Relaxed structures from a DFT study of the aqueous cleavage of the Al-Sb bond of Al(OH)2(H2O)-SbH2 (a cluster model of AlSb) by HCl; 3 further explicit waters, its parts already together

They can include metastable forms and fragments. Learned potentials proposed many of the starting structures.

The reactants' complex (1 Al, 1 Cl, 13 H, 6 O and 1 Sb atoms, singlet), relaxed in B3LYP-D4 in a continuum of water:
22
pbc="F F F"
O 0.228 1.34 -1.332
Al 0.926 0.959 0.341
O 1.139 -0.866 0.258
O -0.423 1.109 1.446
Sb 3.191 2.245 0.806
Cl 0.934 -2.397 -2.305
O -0.459 -2.36 1.631
O -2.314 -0.627 0.629
O -1.456 -0.409 -1.988
H 0.828 1.57 -2.061
H 0.567 -1.451 0.869
H -0.643 1.986 1.788
H -1.757 0.118 0.982
H 2.472 3.762 0.42
H 3.703 2.034 -0.824
H -0.384 -2.275 2.595
H 1.151 -1.338 -0.636
H -1.282 -1.872 1.387
H -3.224 -0.453 0.914
H -1.868 -0.574 -1.104
H -0.496 0.663 -1.681
H -0.834 -1.163 -2.135

The products' complex (1 Al, 1 Cl, 13 H, 6 O and 1 Sb atoms, singlet), relaxed in B3LYP-D4 in a continuum of water:
22
pbc="F F F"
O 1.301 -0.447 0.622
Al 0.132 -1.64 0.024
O -0.681 -2.163 1.495
O -0.919 -0.833 -1.132
Sb 1.743 1.474 -2.718
Cl 1.16 -3.309 -0.948
O -1.415 -0.102 3.044
O -0.03 1.471 1.549
O -1.43 1.722 -0.593
H 1.977 -0.131 0.003
H -1.341 -2.867 1.43
H -1.296 0.769 -0.871
H -1.576 -1.348 -1.621
H 1.64 -0.126 -3.335
H 2.857 0.976 -1.504
H -2.374 0.027 2.978
H -1.216 -0.922 2.506
H 3.035 1.85 -3.791
H -0.634 0.952 2.195
H -0.612 1.683 0.728
H -0.936 2.241 -1.249
H 0.616 0.724 1.186

An intermediate (1 Al, 1 Cl, 13 H, 6 O and 1 Sb atoms, singlet), relaxed in B3LYP-D4 in a continuum of water:
22
pbc="F F F"
O 0.392 -0.784 0.174
Al -0.32 0.091 -1.264
O 1.063 0.207 -2.337
O 2.713 -0.069 1.055
Sb -2.509 -1.104 -2.187
Cl -0.839 2.118 -0.522
O 3.403 1.046 -1.302
O -1.246 -1.399 2.078
O -2.719 0.889 1.907
H 1.294 -0.503 0.562
H 0.907 0.513 -3.242
H 3.057 0.413 0.254
H 2.643 0.603 1.752
H -3.205 -1.177 -0.615
H -1.826 -2.674 -1.999
H -2.219 1.371 1.221
H 2.545 0.792 -1.74
H 3.411 2.015 -1.302
H -1.81 -2.138 1.8
H -0.229 -1.061 0.933
H -2.666 1.454 2.694
H -1.84 -0.605 2.08

An intermediate (1 Al, 1 Cl, 13 H, 6 O and 1 Sb atoms, singlet), relaxed in B3LYP-D4 in a continuum of water:
22
pbc="F F F"
O 1.283 -1.25 -1.465
Al 1.695 -0.407 -0.014
O 0.59 -0.926 1.344
O 1.281 1.338 -0.274
Sb 0.686 2.534 2.887
Cl 3.713 -0.567 0.69
O -1.752 -1.581 0.653
O -1.339 -0.891 -1.936
O -0.753 1.769 -1.779
H 1.676 -2.112 -1.659
H -0.378 -1.226 1.091
H 0.47 1.545 -0.877
H 1.123 1.835 0.615
H 0.519 0.881 3.409
H -1.023 2.614 2.627
H -1.924 -2.531 0.752
H 0.512 -0.27 2.079
H -1.746 -1.408 -0.324
H -1.709 -1.325 -2.72
H -0.374 -1.13 -1.904
H -1.437 2.253 -1.29
H -1.112 0.854 -1.903

An intermediate (1 Al, 1 Cl, 13 H, 6 O and 1 Sb atoms, singlet), relaxed in B3LYP-D4 in a continuum of water:
22
pbc="F F F"
O 0.449 -3.007 0.115
Al 0.573 -1.285 -0.091
O 0.022 -1.368 -1.933
O 2.031 -0.375 -0.473
Sb -2.094 0.029 0.196
Cl -0.628 1.332 -3.031
O 0.622 -0.773 1.754
O 1.15 2.222 -0.506
O 0.429 1.78 2.071
H -0.186 -0.482 -2.382
H -0.711 -1.969 -2.149
H 2.369 -0.476 -1.374
H 0.556 0.231 1.95
H -2.33 1.708 0.226
H -3.331 -0.329 -0.912
H 0.498 2.124 -1.234
H 0.511 -3.363 1.011
H 1.383 -1.114 2.256
H -2.995 -0.306 1.601
H 1.584 1.332 -0.491
H -0.488 2.026 2.267
H 0.585 2.063 1.13
